Relaxed structures from a DFT study of interstitial Hf in Si (Fd-3m)

They can include metastable forms and reference structures, such as a clean host or a free molecule. Learned potentials proposed many of the starting structures, and made any amorphous part.

A periodic cell (HfSi216, net moment 2 μB), relaxed in HSE06:
217
Lattice="16.3327 0 0 0 0 16.3327 0 -16.3327 0" pbc="T T T"
Si 6.125 -15.652 0.68
Si 0.701 -15.635 0.699
Si 3.411 -12.924 0.683
Si 8.829 -12.913 0.665
Si 14.308 -12.91 0.698
Si 0.687 -10.2 0.683
Si 6.122 -10.203 0.68
Si 11.569 -10.208 0.68
Si 3.408 -7.489 0.68
Si 8.844 -7.489 0.683
Si 14.291 -7.486 0.68
Si 0.698 -4.781 0.665
Si 6.122 -4.767 0.683
Si 11.56 -4.77 0.69
Si 8.841 -2.051 0.69
Si 3.403 -2.041 0.68
Si 11.494 -15.526 0.755
Si 14.418 -2.116 0.755
Si 4.766 -14.291 2.043
Si 15.658 -14.286 2.044
Si 2.043 -11.567 2.042
Si 7.478 -11.562 2.043
Si 12.936 -11.558 2.046
Si 4.764 -8.847 2.044
Si 10.207 -8.848 2.042
Si 15.653 -8.844 2.043
Si 2.049 -6.132 2.043
Si 7.486 -6.125 2.043
Si 12.925 -6.133 2.042
Si 4.762 -3.403 2.042
Si 10.206 -3.404 2.043
Si 2.053 -0.675 2.046
Si 7.477 -0.686 2.042
Si 10.141 -14.233 2.109
Si 15.71 -3.47 2.109
Si 12.925 -0.686 2.083
Si 3.411 -15.651 3.41
Si 8.823 -15.67 3.427
Si 14.298 -15.645 3.403
Si 0.683 -12.928 3.404
Si 6.124 -12.93 3.403
Si 11.584 -12.912 3.42
Si 3.403 -10.208 3.403
Si 8.847 -10.207 3.403
Si 14.292 -10.2 3.41
Si 0.681 -7.487 3.403
Si 6.125 -7.486 3.403
Si 11.567 -7.489 3.406
Si 3.403 -4.764 3.403
Si 8.846 -4.764 3.403
Si 14.273 -4.788 3.427
Si 11.56 -2.051 3.409
Si 0.698 -2.026 3.42
Si 6.122 -2.044 3.406
Si 2.043 -14.29 4.764
Si 7.474 -14.29 4.775
Si 12.936 -14.292 4.769
Si 4.763 -11.569 4.765
Si 10.207 -11.562 4.772
Si 15.653 -11.567 4.764
Si 2.042 -8.847 4.765
Si 7.485 -8.847 4.764
Si 12.93 -8.844 4.767
Si 4.764 -6.125 4.764
Si 10.206 -6.125 4.764
Si 15.653 -6.136 4.775
Si 2.049 -3.404 4.772
Si 7.486 -3.404 4.764
Si 12.925 -3.403 4.772
Si 4.766 -0.681 4.767
Si 10.208 -0.686 4.772
Si 15.651 -0.675 4.769
Si 0.684 -15.65 6.127
Si 6.118 -15.653 6.132
Si 11.57 -15.652 6.125
Si 3.402 -12.93 6.126
Si 8.846 -12.93 6.126
Si 14.293 -12.927 6.127
Si 0.681 -10.208 6.126
Si 6.125 -10.208 6.125
Si 11.57 -10.203 6.128
Si 3.403 -7.486 6.125
Si 8.847 -7.485 6.124
Si 14.29 -7.493 6.132
Si 0.681 -4.764 6.126
Si 6.125 -4.764 6.124
Si 11.567 -4.767 6.128
Si 3.408 -2.041 6.128
Si 8.844 -2.044 6.128
Si 14.291 -2.041 6.125
Si 4.761 -14.29 7.489
Si 10.207 -14.291 7.483
Si 15.652 -14.291 7.486
Si 2.042 -11.569 7.486
Si 7.485 -11.569 7.486
Si 12.93 -11.565 7.483
Si 4.764 -8.847 7.486
Si 10.206 -8.847 7.486
Si 15.653 -8.85 7.489
Si 2.042 -6.126 7.486
Si 7.485 -6.125 7.485
Si 12.93 -6.128 7.483
Si 4.764 -3.405 7.486
Si 10.207 -3.403 7.487
Si 15.653 -3.404 7.483
Si 2.045 -0.68 7.483
Si 7.482 -0.681 7.483
Si 12.93 -0.681 7.485
Si 3.404 -15.654 8.846
Si 8.84 -15.651 8.839
Si 14.291 -15.653 8.845
Si 0.68 -12.931 8.846
Si 6.124 -12.93 8.847
Si 11.567 -12.924 8.838
Si 3.402 -10.208 8.847
Si 8.846 -10.208 8.847
Si 14.289 -10.207 8.846
Si 0.681 -7.487 8.847
Si 6.125 -7.486 8.847
Si 11.57 -7.488 8.842
Si 3.403 -4.764 8.847
Si 8.847 -4.764 8.846
Si 14.292 -4.771 8.839
Si 0.687 -2.044 8.838
Si 6.122 -2.041 8.842
Si 11.569 -2.041 8.846
Si 2.046 -14.29 10.204
Si 7.485 -14.29 10.206
Si 12.924 -14.286 10.196
Si 4.763 -11.569 10.208
Si 10.208 -11.567 10.206
Si 15.653 -11.565 10.204
Si 2.042 -8.847 10.208
Si 7.485 -8.847 10.208
Si 12.93 -8.844 10.204
Si 4.763 -6.126 10.207
Si 10.207 -6.132 10.201
Si 15.653 -6.125 10.206
Si 2.043 -3.403 10.206
Si 7.478 -3.404 10.2
Si 12.936 -3.407 10.196
Si 4.767 -0.68 10.204
Si 10.203 -0.675 10.196
Si 15.657 -0.687 10.196
Si 11.551 -15.635 11.548
Si 14.309 -2.06 11.548
Si 0.695 -15.67 11.555
Si 6.123 -15.65 11.566
Si 3.403 -12.931 11.57
Si 8.845 -12.928 11.567
Si 14.273 -12.916 11.555
Si 0.68 -10.207 11.57
Si 6.124 -10.208 11.569
Si 11.567 -10.2 11.563
Si 3.402 -7.487 11.569
Si 8.846 -7.487 11.569
Si 14.293 -7.488 11.566
Si 0.683 -4.765 11.567
Si 6.124 -4.764 11.569
Si 11.584 -4.781 11.551
Si 3.411 -2.044 11.563
Si 8.829 -2.026 11.551
Si 12.911 -0.699 12.825
Si 4.764 -14.291 12.93
Si 10.205 -14.286 12.925
Si 15.703 -14.241 12.88
Si 2.046 -11.565 12.929
Si 7.485 -11.567 12.929
Si 12.924 -11.557 12.925
Si 4.761 -8.85 12.929
Si 10.207 -8.844 12.93
Si 15.652 -8.847 12.93
Si 2.043 -6.125 12.929
Si 7.474 -6.136 12.929
Si 12.936 -6.13 12.931
Si 10.141 -3.469 12.872
Si 4.766 -3.404 12.93
Si 15.658 -3.405 12.924
Si 2.054 -0.687 12.925
Si 7.48 -0.675 12.931
Si 14.365 -15.579 14.216
Si 11.495 -2.116 14.164
Si 3.404 -15.653 14.291
Si 8.847 -15.645 14.284
Si 0.695 -12.916 14.309
Si 6.123 -12.927 14.289
Si 11.551 -12.91 14.274
Si 3.404 -10.207 14.293
Si 8.84 -10.2 14.29
Si 14.291 -10.206 14.291
Si 0.684 -7.488 14.289
Si 6.118 -7.493 14.292
Si 11.57 -7.486 14.291
Si 3.411 -4.771 14.29
Si 8.823 -4.788 14.309
Si 14.298 -4.764 14.284
Si 0.701 -2.059 14.274
Si 6.125 -2.041 14.291
Si 7.481 -14.292 15.646
Si 10.203 -11.558 15.646
Si 15.651 -6.13 15.646
Si 2.053 -3.407 15.646
Hf 12.938 -0.672 15.644
Si 2.054 -14.286 15.659
Si 12.911 -14.188 15.671
Si 4.767 -11.565 15.652
Si 15.657 -11.557 15.659
Si 2.045 -8.844 15.652
Si 7.482 -8.844 15.653
Si 12.93 -8.846 15.652
Si 4.766 -6.128 15.653
Si 10.208 -6.133 15.658
Si 7.478 -3.402 15.658
Si 12.925 -3.445 15.658
Si 4.765 -0.681 15.652
Si 10.166 -0.686 15.658
Si 15.756 -0.7 15.671

A periodic cell (HfSi216, charge +1, net moment 3 μB), relaxed in HSE06:
217
Lattice="16.3327 0 0 0 0 16.3327 0 -16.3327 0" pbc="T T T"
Si 6.121 -15.652 0.681
Si 0.698 -15.636 0.697
Si 3.408 -12.924 0.684
Si 8.825 -12.908 0.664
Si 14.308 -12.913 0.697
Si 0.686 -10.203 0.684
Si 6.12 -10.203 0.68
Si 11.568 -10.205 0.681
Si 3.407 -7.491 0.68
Si 8.841 -7.491 0.684
Si 14.291 -7.489 0.681
Si 0.703 -4.786 0.665
Si 6.119 -4.77 0.684
Si 11.552 -4.781 0.697
Si 8.829 -2.058 0.697
Si 3.406 -2.042 0.681
Si 11.476 -15.56 0.773
Si 14.384 -2.134 0.773
Si 4.764 -14.29 2.043
Si 15.658 -14.285 2.048
Si 2.043 -11.567 2.043
Si 7.476 -11.559 2.045
Si 12.933 -11.557 2.045
Si 4.763 -8.847 2.044
Si 10.206 -8.848 2.044
Si 15.654 -8.846 2.044
Si 2.052 -6.135 2.046
Si 7.484 -6.127 2.043
Si 12.927 -6.137 2.045
Si 4.763 -3.405 2.044
Si 10.202 -3.409 2.048
Si 2.054 -0.678 2.045
Si 7.473 -0.684 2.045
Si 10.138 -14.221 2.111
Si 15.722 -3.473 2.112
Si 12.93 -0.681 2.12
Si 8.825 -15.669 3.425
Si 3.408 -15.649 3.409
Si 14.308 -15.636 3.42
Si 0.685 -12.926 3.407
Si 6.123 -12.929 3.404
Si 11.585 -12.908 3.425
Si 3.403 -10.207 3.404
Si 8.845 -10.206 3.404
Si 14.294 -10.202 3.409
Si 0.682 -7.488 3.404
Si 6.124 -7.487 3.404
Si 11.566 -7.491 3.409
Si 3.405 -4.765 3.404
Si 8.842 -4.768 3.407
Si 14.275 -4.786 3.425
Si 11.552 -2.058 3.42
Si 0.703 -2.025 3.425
Si 6.119 -2.045 3.409
Si 2.044 -14.29 4.766
Si 7.476 -14.288 4.774
Si 12.933 -14.288 4.776
Si 4.763 -11.568 4.765
Si 10.204 -11.559 4.774
Si 15.653 -11.567 4.766
Si 2.043 -8.848 4.765
Si 7.484 -8.846 4.765
Si 12.93 -8.847 4.768
Si 4.764 -6.126 4.765
Si 10.206 -6.127 4.766
Si 15.656 -6.135 4.774
Si 2.052 -3.407 4.774
Si 7.484 -3.404 4.766
Si 12.927 -3.406 4.776
Si 4.764 -0.681 4.768
Si 10.204 -0.684 4.776
Si 15.656 -0.678 4.776
Si 6.12 -15.653 6.129
Si 11.568 -15.652 6.128
Si 0.686 -15.649 6.13
Si 3.403 -12.929 6.126
Si 8.845 -12.929 6.127
Si 14.294 -12.924 6.13
Si 0.682 -10.207 6.126
Si 6.124 -10.208 6.125
Si 11.57 -10.203 6.13
Si 3.403 -7.486 6.125
Si 8.845 -7.487 6.126
Si 14.29 -7.491 6.13
Si 0.682 -4.765 6.127
Si 6.124 -4.765 6.126
Si 11.566 -4.77 6.13
Si 3.407 -2.041 6.13
Si 8.841 -2.045 6.13
Si 14.291 -2.042 6.128
Si 4.764 -14.289 7.486
Si 10.206 -14.29 7.485
Si 15.654 -14.289 7.487
Si 2.043 -11.568 7.485
Si 7.484 -11.568 7.487
Si 12.93 -11.565 7.486
Si 4.764 -8.847 7.486
Si 10.205 -8.847 7.486
Si 15.655 -8.847 7.486
Si 2.043 -6.126 7.487
Si 7.484 -6.126 7.485
Si 12.93 -6.129 7.486
Si 4.763 -3.405 7.486
Si 10.206 -3.405 7.487
Si 15.654 -3.405 7.485
Si 2.045 -0.681 7.486
Si 7.482 -0.681 7.486
Si 12.93 -0.681 7.486
Si 3.407 -15.653 8.842
Si 14.291 -15.652 8.843
Si 8.841 -15.649 8.841
Si 0.682 -12.929 8.845
Si 6.124 -12.929 8.846
Si 11.566 -12.924 8.841
Si 3.403 -10.208 8.847
Si 8.845 -10.208 8.846
Si 14.29 -10.203 8.842
Si 0.682 -7.487 8.846
Si 6.124 -7.486 8.847
Si 11.57 -7.491 8.842
Si 3.403 -4.765 8.846
Si 8.845 -4.765 8.845
Si 14.294 -4.77 8.841
Si 0.686 -2.045 8.842
Si 6.12 -2.041 8.842
Si 11.568 -2.042 8.843
Si 2.051 -14.287 10.198
Si 7.484 -14.29 10.206
Si 12.927 -14.288 10.196
Si 4.764 -11.568 10.207
Si 10.206 -11.567 10.206
Si 15.656 -11.559 10.198
Si 2.043 -8.846 10.207
Si 7.484 -8.848 10.207
Si 12.93 -8.847 10.204
Si 4.763 -6.126 10.207
Si 10.204 -6.135 10.198
Si 15.653 -6.127 10.206
Si 2.043 -3.404 10.206
Si 7.476 -3.407 10.198
Si 12.933 -3.406 10.195
Si 4.763 -0.681 10.204
Si 10.204 -0.678 10.195
Si 15.655 -0.684 10.196
Si 0.702 -15.668 11.547
Si 14.275 -12.908 11.547
Si 11.585 -4.786 11.547
Si 8.825 -2.025 11.547
Si 6.119 -15.649 11.563
Si 11.552 -15.636 11.551
Si 3.405 -12.929 11.568
Si 8.842 -12.926 11.565
Si 0.682 -10.206 11.568
Si 6.124 -10.207 11.568
Si 11.566 -10.203 11.563
Si 3.403 -7.487 11.568
Si 8.845 -7.488 11.568
Si 14.294 -7.492 11.563
Si 0.685 -4.768 11.565
Si 6.122 -4.765 11.568
Si 14.308 -2.059 11.551
Si 3.408 -2.045 11.563
Si 4.763 -14.289 12.928
Si 10.202 -14.285 12.924
Si 15.722 -14.221 12.86
Si 2.052 -11.559 12.926
Si 7.484 -11.567 12.929
Si 12.927 -11.557 12.927
Si 4.764 -8.847 12.928
Si 10.206 -8.846 12.928
Si 15.654 -8.848 12.928
Si 2.043 -6.127 12.929
Si 7.476 -6.135 12.926
Si 12.933 -6.138 12.927
Si 10.138 -3.473 12.86
Si 4.764 -3.405 12.928
Si 15.658 -3.409 12.924
Si 2.054 -0.684 12.927
Si 7.473 -0.678 12.926
Si 12.93 -0.681 12.851
Si 14.384 -15.56 14.199
Si 11.476 -2.134 14.199
Si 3.406 -15.652 14.291
Si 8.829 -15.636 14.274
Si 0.702 -12.908 14.307
Si 6.119 -12.924 14.288
Si 11.552 -12.913 14.275
Si 3.407 -10.203 14.292
Si 8.841 -10.202 14.288
Si 14.291 -10.205 14.291
Si 0.686 -7.492 14.288
Si 6.12 -7.491 14.292
Si 11.568 -7.489 14.291
Si 3.408 -4.77 14.288
Si 8.825 -4.786 14.307
Si 14.308 -4.782 14.274
Si 0.698 -2.059 14.275
Si 6.121 -2.042 14.291
Si 7.473 -14.288 15.649
Si 10.204 -11.557 15.649
Si 15.656 -6.138 15.649
Si 2.054 -3.406 15.649
Si 2.054 -14.288 15.655
Si 12.93 -14.213 15.652
Si 4.763 -11.565 15.652
Si 15.655 -11.557 15.655
Si 2.045 -8.847 15.652
Si 7.482 -8.847 15.652
Si 12.93 -8.847 15.652
Si 4.764 -6.129 15.652
Si 10.204 -6.137 15.655
Si 12.93 -3.482 15.652
Si 7.473 -3.406 15.655
Si 4.764 -0.681 15.652
Si 10.129 -0.681 15.652
Hf 12.93 -0.681 15.652
Si 15.731 -0.681 15.652

A periodic cell (HfSi216, charge +2, net moment 2 μB), relaxed in HSE06:
217
Lattice="16.3327 0 0 0 0 16.3327 0 -16.3327 0" pbc="T T T"
Si 6.118 -15.65 0.681
Si 0.695 -15.638 0.698
Si 11.458 -15.541 0.728
Si 3.405 -12.926 0.685
Si 8.827 -12.91 0.665
Si 14.315 -12.899 0.705
Si 0.688 -10.201 0.685
Si 6.123 -10.206 0.68
Si 11.567 -10.201 0.681
Si 3.412 -7.496 0.68
Si 8.843 -7.489 0.685
Si 14.292 -7.492 0.682
Si 0.715 -4.798 0.664
Si 6.117 -4.772 0.685
Si 11.554 -4.777 0.698
Si 8.816 -2.066 0.705
Si 3.409 -2.043 0.682
Si 14.419 -2.169 0.808
Si 4.763 -14.289 2.045
Si 15.658 -14.284 2.048
Si 2.044 -11.566 2.043
Si 7.478 -11.561 2.048
Si 12.93 -11.551 2.048
Si 4.767 -8.851 2.046
Si 10.205 -8.846 2.045
Si 15.655 -8.847 2.045
Si 7.483 -6.127 2.043
Si 12.931 -6.139 2.044
Si 4.763 -3.406 2.045
Si 10.2 -3.409 2.048
Si 2.055 -0.682 2.045
Si 7.467 -0.68 2.048
Si 10.137 -14.221 2.121
Si 2.06 -6.144 2.05
Si 15.757 -3.509 2.147
Si 12.955 -0.705 2.098
Si 8.822 -15.671 3.428
Si 3.406 -15.648 3.408
Si 14.308 -15.638 3.417
Si 0.686 -12.923 3.409
Si 6.122 -12.929 3.405
Si 11.587 -12.905 3.428
Si 3.404 -10.208 3.405
Si 8.845 -10.205 3.405
Si 14.295 -10.201 3.411
Si 0.684 -7.491 3.406
Si 6.125 -7.488 3.405
Si 11.565 -7.489 3.408
Si 3.408 -4.767 3.406
Si 8.84 -4.77 3.409
Si 14.274 -4.798 3.437
Si 11.554 -2.059 3.417
Si 0.715 -2.025 3.437
Si 6.117 -2.046 3.411
Si 2.043 -14.289 4.766
Si 7.474 -14.286 4.775
Si 12.93 -14.291 4.776
Si 4.763 -11.568 4.766
Si 10.202 -11.558 4.775
Si 15.654 -11.566 4.766
Si 2.045 -8.85 4.767
Si 7.484 -8.847 4.766
Si 12.93 -8.845 4.767
Si 4.766 -6.128 4.767
Si 10.205 -6.127 4.766
Si 15.66 -6.144 4.783
Si 2.06 -3.411 4.783
Si 7.483 -3.404 4.766
Si 12.931 -3.405 4.778
Si 4.761 -0.681 4.767
Si 10.207 -0.681 4.777
Si 15.655 -0.682 4.778
Si 6.118 -15.653 6.128
Si 11.568 -15.651 6.131
Si 0.686 -15.648 6.128
Si 3.403 -12.929 6.126
Si 8.844 -12.928 6.128
Si 14.296 -12.926 6.128
Si 0.683 -10.208 6.127
Si 6.124 -10.207 6.125
Si 11.57 -10.202 6.128
Si 3.404 -7.487 6.126
Si 8.845 -7.487 6.126
Si 14.29 -7.496 6.135
Si 0.684 -4.767 6.13
Si 6.125 -4.766 6.127
Si 11.565 -4.769 6.128
Si 3.412 -2.041 6.135
Si 8.843 -2.046 6.128
Si 14.293 -2.043 6.131
Si 4.763 -14.288 7.485
Si 10.205 -14.288 7.485
Si 15.655 -14.289 7.485
Si 2.044 -11.568 7.486
Si 7.483 -11.567 7.486
Si 12.93 -11.565 7.482
Si 15.656 -8.851 7.49
Si 4.764 -8.847 7.486
Si 10.205 -8.846 7.485
Si 2.045 -6.128 7.489
Si 7.484 -6.127 7.486
Si 12.93 -6.128 7.484
Si 4.767 -3.407 7.49
Si 10.205 -3.406 7.485
Si 15.655 -3.406 7.486
Si 2.045 -0.681 7.484
Si 7.481 -0.681 7.483
Si 12.93 -0.681 7.485
Si 3.406 -15.653 8.841
Si 14.291 -15.65 8.84
Si 8.837 -15.648 8.838
Si 0.682 -12.929 8.844
Si 6.122 -12.927 8.844
Si 11.564 -12.92 8.838
Si 3.403 -10.207 8.846
Si 8.844 -10.206 8.845
Si 14.29 -10.206 8.845
Si 0.683 -7.488 8.847
Si 6.124 -7.486 8.846
Si 11.57 -7.489 8.841
Si 3.404 -4.766 8.847
Si 8.845 -4.766 8.844
Si 14.295 -4.772 8.84
Si 0.688 -2.046 8.839
Si 6.123 -2.041 8.845
Si 11.567 -2.042 8.84
Si 2.053 -14.286 10.197
Si 7.481 -14.289 10.203
Si 12.929 -14.283 10.189
Si 4.764 -11.567 10.206
Si 10.206 -11.564 10.203
Si 15.658 -11.561 10.2
Si 2.044 -8.847 10.207
Si 7.483 -8.847 10.206
Si 12.93 -8.843 10.204
Si 4.763 -6.127 10.207
Si 10.202 -6.136 10.197
Si 15.654 -6.127 10.205
Si 2.044 -3.404 10.205
Si 7.478 -3.409 10.2
Si 12.93 -3.409 10.19
Si 4.76 -0.681 10.203
Si 10.199 -0.679 10.189
Si 15.658 -0.68 10.19
Si 0.705 -15.671 11.544
Si 11.541 -15.624 11.536
Si 14.275 -12.91 11.549
Si 11.587 -4.789 11.544
Si 14.315 -2.066 11.538
Si 8.827 -2.026 11.549
Si 6.115 -15.648 11.559
Si 3.405 -12.928 11.567
Si 8.836 -12.92 11.559
Si 0.682 -10.205 11.568
Si 6.122 -10.206 11.566
Si 11.565 -10.199 11.559
Si 3.403 -7.487 11.568
Si 8.844 -7.489 11.567
Si 14.296 -7.489 11.565
Si 0.686 -4.769 11.562
Si 6.122 -4.766 11.568
Si 3.405 -2.046 11.565
Si 12.928 -0.679 12.815
Si 4.763 -14.288 12.927
Si 10.195 -14.278 12.917
Si 15.731 -14.221 12.86
Si 2.053 -11.558 12.925
Si 7.481 -11.564 12.928
Si 12.929 -11.55 12.921
Si 4.763 -8.846 12.927
Si 10.205 -8.846 12.927
Si 15.655 -8.846 12.928
Si 2.043 -6.127 12.928
Si 7.474 -6.136 12.925
Si 12.93 -6.137 12.93
Si 10.137 -3.483 12.86
Si 4.763 -3.406 12.928
Si 15.658 -3.409 12.923
Si 2.054 -0.68 12.929
Si 7.467 -0.679 12.921
Si 14.339 -15.541 14.18
Si 11.457 -2.089 14.179
Si 3.408 -15.651 14.29
Si 8.813 -15.625 14.263
Si 0.705 -12.905 14.31
Si 6.115 -12.92 14.287
Si 11.541 -12.897 14.263
Si 3.406 -10.202 14.292
Si 8.837 -10.199 14.287
Si 14.291 -10.201 14.289
Si 0.686 -7.489 14.287
Si 6.118 -7.489 14.292
Si 11.568 -7.492 14.29
Si 3.406 -4.769 14.287
Si 8.822 -4.789 14.31
Si 14.308 -4.777 14.277
Si 0.695 -2.059 14.277
Si 6.118 -2.042 14.289
Si 2.054 -14.29 15.652
Si 7.467 -14.283 15.651
Si 12.928 -14.176 15.65
Si 4.76 -11.565 15.653
Si 10.199 -11.55 15.651
Si 15.658 -11.551 15.652
Si 2.045 -8.845 15.652
Si 7.481 -8.844 15.653
Si 12.93 -8.847 15.652
Si 4.761 -6.128 15.652
Si 10.207 -6.137 15.652
Si 15.655 -6.139 15.653
Si 12.954 -3.459 15.677
Si 2.055 -3.405 15.653
Si 7.467 -3.409 15.652
Si 4.763 -0.681 15.652
Si 10.092 -0.679 15.65
Hf 12.937 -0.688 15.659
Si 15.709 -0.705 15.677

A periodic cell (HfSi216, charge +2, net moment 2 μB), relaxed in HSE06:
217
Lattice="16.3327 0 0 0 0 16.3327 0 -16.3327 0" pbc="T T T"
Si 6.118 -15.652 0.682
Si 0.695 -15.635 0.694
Si 3.406 -12.925 0.684
Si 8.822 -12.905 0.662
Si 14.309 -12.916 0.694
Si 0.686 -10.205 0.684
Si 6.119 -10.205 0.679
Si 11.568 -10.202 0.681
Si 3.406 -7.492 0.679
Si 8.837 -7.495 0.684
Si 14.292 -7.493 0.682
Si 0.706 -4.789 0.662
Si 6.116 -4.774 0.684
Si 11.541 -4.797 0.708
Si 8.814 -2.07 0.708
Si 3.409 -2.043 0.681
Si 11.458 -15.604 0.791
Si 14.339 -2.153 0.791
Si 4.763 -14.288 2.043
Si 15.659 -14.285 2.049
Si 2.044 -11.567 2.043
Si 7.475 -11.558 2.047
Si 12.93 -11.557 2.042
Si 4.763 -8.848 2.044
Si 10.205 -8.848 2.044
Si 15.656 -8.848 2.043
Si 2.053 -6.136 2.046
Si 7.481 -6.13 2.043
Si 12.929 -6.144 2.05
Si 4.763 -3.406 2.044
Si 2.055 -0.681 2.042
Si 7.467 -0.682 2.05
Si 10.138 -14.212 2.111
Si 15.732 -3.473 2.111
Si 10.195 -3.416 2.054
Si 12.928 -0.682 2.157
Si 8.827 -15.668 3.422
Si 3.406 -15.648 3.406
Si 14.316 -15.628 3.433
Si 0.687 -12.924 3.409
Si 6.122 -12.928 3.403
Si 11.588 -12.905 3.427
Si 3.404 -10.207 3.404
Si 8.845 -10.205 3.404
Si 14.296 -10.205 3.406
Si 0.683 -7.489 3.403
Si 6.123 -7.489 3.405
Si 11.565 -7.495 3.412
Si 3.406 -4.766 3.404
Si 8.837 -4.774 3.413
Si 14.275 -4.784 3.422
Si 11.541 -2.07 3.435
Si 0.706 -2.023 3.427
Si 6.116 -2.046 3.412
Si 2.044 -14.29 4.766
Si 7.478 -14.285 4.771
Si 12.93 -14.285 4.782
Si 4.764 -11.567 4.764
Si 10.203 -11.558 4.774
Si 15.654 -11.567 4.766
Si 12.931 -8.851 4.768
Si 2.044 -8.847 4.764
Si 7.484 -8.847 4.766
Si 4.764 -6.127 4.766
Si 10.206 -6.13 4.768
Si 15.658 -6.133 4.771
Si 2.053 -3.408 4.774
Si 7.481 -3.405 4.768
Si 12.929 -3.411 4.782
Si 4.761 -0.68 4.768
Si 10.2 -0.682 4.782
Si 15.659 -0.681 4.782
Si 6.123 -15.653 6.126
Si 11.567 -15.652 6.131
Si 0.689 -15.648 6.132
Si 3.405 -12.928 6.124
Si 8.846 -12.928 6.127
Si 14.296 -12.922 6.132
Si 0.683 -10.206 6.124
Si 6.124 -10.208 6.125
Si 11.57 -10.205 6.131
Si 3.403 -7.487 6.125
Si 8.844 -7.489 6.127
Si 14.29 -7.488 6.126
Si 0.683 -4.765 6.127
Si 6.123 -4.767 6.127
Si 11.565 -4.774 6.133
Si 3.406 -2.041 6.131
Si 8.837 -2.046 6.133
Si 14.292 -2.044 6.131
Si 4.768 -14.287 7.481
Si 10.206 -14.288 7.486
Si 15.656 -14.288 7.485
Si 2.045 -11.566 7.482
Si 7.485 -11.567 7.486
Si 12.93 -11.566 7.487
Si 4.764 -8.847 7.485
Si 10.206 -8.848 7.486
Si 15.657 -8.843 7.481
Si 2.044 -6.126 7.486
Si 7.484 -6.127 7.485
Si 12.931 -6.129 7.489
Si 4.763 -3.406 7.486
Si 10.205 -3.406 7.486
Si 15.656 -3.405 7.486
Si 2.046 -0.681 7.487
Si 7.482 -0.68 7.489
Si 12.931 -0.681 7.486
Si 3.413 -15.653 8.836
Si 14.293 -15.651 8.84
Si 8.843 -15.648 8.843
Si 0.685 -12.927 8.841
Si 6.126 -12.928 8.844
Si 11.565 -12.925 8.843
Si 3.404 -10.207 8.845
Si 8.846 -10.207 8.846
Si 14.291 -10.198 8.836
Si 0.683 -7.486 8.844
Si 6.124 -7.487 8.846
Si 11.57 -7.492 8.843
Si 3.404 -4.765 8.845
Si 8.845 -4.766 8.844
Si 14.296 -4.768 8.843
Si 0.686 -2.046 8.843
Si 6.119 -2.041 8.843
Si 11.568 -2.043 8.84
Si 2.061 -14.283 10.189
Si 7.484 -14.29 10.205
Si 12.932 -14.289 10.193
Si 4.767 -11.566 10.204
Si 10.206 -11.567 10.206
Si 15.661 -11.55 10.189
Si 2.045 -8.844 10.204
Si 7.485 -8.847 10.205
Si 12.93 -8.849 10.204
Si 4.764 -6.126 10.205
Si 10.203 -6.136 10.196
Si 15.654 -6.128 10.205
Si 2.044 -3.405 10.205
Si 7.475 -3.408 10.196
Si 12.93 -3.404 10.195
Si 4.762 -0.681 10.204
Si 10.208 -0.681 10.195
Si 15.655 -0.68 10.193
Si 0.715 -15.669 11.534
Si 14.275 -12.896 11.534
Si 11.588 -4.789 11.544
Si 8.822 -2.023 11.543
Si 6.118 -15.648 11.56
Si 11.555 -15.635 11.554
Si 3.409 -12.927 11.565
Si 8.841 -12.925 11.563
Si 0.685 -10.203 11.565
Si 6.126 -10.206 11.566
Si 11.565 -10.205 11.563
Si 3.405 -7.486 11.566
Si 8.846 -7.489 11.567
Si 14.296 -7.494 11.561
Si 0.687 -4.771 11.563
Si 6.122 -4.765 11.567
Si 14.309 -2.056 11.554
Si 3.406 -2.046 11.563
Si 15.758 -14.186 12.824
Si 10.138 -3.473 12.85
Si 4.764 -14.288 12.926
Si 10.201 -14.285 12.923
Si 2.061 -11.55 12.921
Si 7.484 -11.567 12.928
Si 12.932 -11.555 12.927
Si 4.768 -8.843 12.925
Si 10.206 -8.848 12.926
Si 15.656 -8.847 12.926
Si 2.044 -6.128 12.928
Si 7.478 -6.133 12.924
Si 12.93 -6.143 12.923
Si 4.763 -3.405 12.926
Si 15.659 -3.411 12.923
Si 2.056 -0.68 12.927
Si 7.468 -0.681 12.923
Si 12.955 -0.656 12.873
Si 14.42 -15.525 14.163
Si 11.458 -2.153 14.242
Si 3.409 -15.651 14.289
Si 8.816 -15.628 14.266
Si 0.715 -12.896 14.307
Si 6.118 -12.922 14.286
Si 11.555 -12.916 14.273
Si 3.413 -10.198 14.291
Si 8.843 -10.205 14.286
Si 14.293 -10.202 14.289
Si 0.689 -7.494 14.287
Si 6.123 -7.488 14.292
Si 11.567 -7.493 14.29
Si 3.406 -4.768 14.286
Si 8.827 -4.784 14.307
Si 14.316 -4.795 14.266
Si 0.695 -2.056 14.273
Si 6.118 -2.044 14.29
Si 12.955 -14.235 15.627
Hf 12.937 -0.674 15.644
Si 15.709 -0.656 15.627
Si 2.056 -14.289 15.65
Si 7.468 -14.285 15.652
Si 4.762 -11.566 15.652
Si 10.208 -11.557 15.652
Si 15.655 -11.555 15.65
Si 7.482 -8.851 15.651
Si 2.045 -8.849 15.652
Si 12.931 -8.848 15.651
Si 4.761 -6.13 15.651
Si 10.2 -6.144 15.653
Si 15.659 -6.143 15.652
Si 12.928 -3.518 15.653
Si 2.055 -3.404 15.652
Si 7.467 -3.412 15.653
Si 4.764 -0.681 15.651
Si 10.093 -0.683 15.654
